Relaxed structures: P63/mmc Ti2GaC(0001) on P63/mmc Hf(0001)

1 cell of Ti2GaC(0001) on 1 of Hf(0001), with [2-1-10] along [11-20]; the film is strained by +3.9% and +3.9% in the plane and −1.8% along its normal. The learned potential PET-MAD placed the film on the substrate, for up to three pairs of terminations. DFT then relaxed up to 6 Å on each side of the interface, with the rest of the substrate held and the rest of the film rigid, and the same atoms of each slab alone.

The interface (2 C, 2 Ga, 5 Hf and 4 Ti atoms), relaxed in r2SCAN+rVV10:
13
Lattice="3.1827 0 0 -1.5914 2.7563 0 0 0 38.4" pbc="T T F"
Hf 1.588 0.919 7.502
Hf -0.001 1.836 9.923
Hf 1.591 0.919 12.486
Hf 0.003 1.831 15.001
Hf 1.6 0.907 17.47
Ti 0.006 1.824 20.009
C 1.597 2.743 21.178
Ti 1.599 0.904 22.266
Ga 0.008 1.823 24.427
Ti 1.598 0.9 26.553
C 1.598 2.739 27.671
Ti 0.007 1.82 28.795
Ga 1.6 0.904 30.872

The strained slab of P63/mmc Ti2GaC(0001) alone (2 C, 2 Ga and 4 Ti atoms), relaxed in r2SCAN+rVV10:
8
Lattice="3.1827 0 0 -1.5914 2.7563 0 0 0 24" pbc="T T F"
Ti 0.008 1.815 6.611
C 1.601 2.733 7.639
Ti 1.6 0.896 8.803
Ga 0.014 1.812 10.929
Ti 1.604 0.889 13.055
C 1.604 2.728 14.174
Ti 0.013 1.809 15.297
Ga 1.606 0.893 17.375

The interface (2 C, 2 Ga, 5 Hf and 4 Ti atoms), relaxed in r2SCAN+rVV10:
13
Lattice="3.1827 0 0 -1.5914 2.7563 0 0 0 38.4" pbc="T T F"
Hf 1.588 0.919 7.674
Hf -0.001 1.836 10.095
Hf 1.591 0.919 12.657
Hf -0.001 1.836 15.188
Hf 1.593 0.916 17.63
Ga 3.178 0 19.93
Ti 1.59 0.916 22.071
C -0.002 1.835 23.182
Ti 1.589 2.755 24.297
Ga 1.592 0.915 26.449
Ti -1.589 2.753 28.579
C 0.002 1.834 29.721
Ti 1.593 0.916 30.753

The strained slab of P63/mmc Ti2GaC(0001) alone (2 C, 2 Ga and 4 Ti atoms), relaxed in r2SCAN+rVV10:
8
Lattice="3.1827 0 0 -1.5914 2.7563 0 0 0 24" pbc="T T F"
Ga 1.586 2.755 6.603
Ti 1.594 0.914 8.679
C 0.003 1.832 9.82
Ti 1.594 2.75 10.916
Ga 1.589 0.913 13.073
Ti 1.591 2.751 15.203
C 0 1.832 16.345
Ti 1.59 0.914 17.377
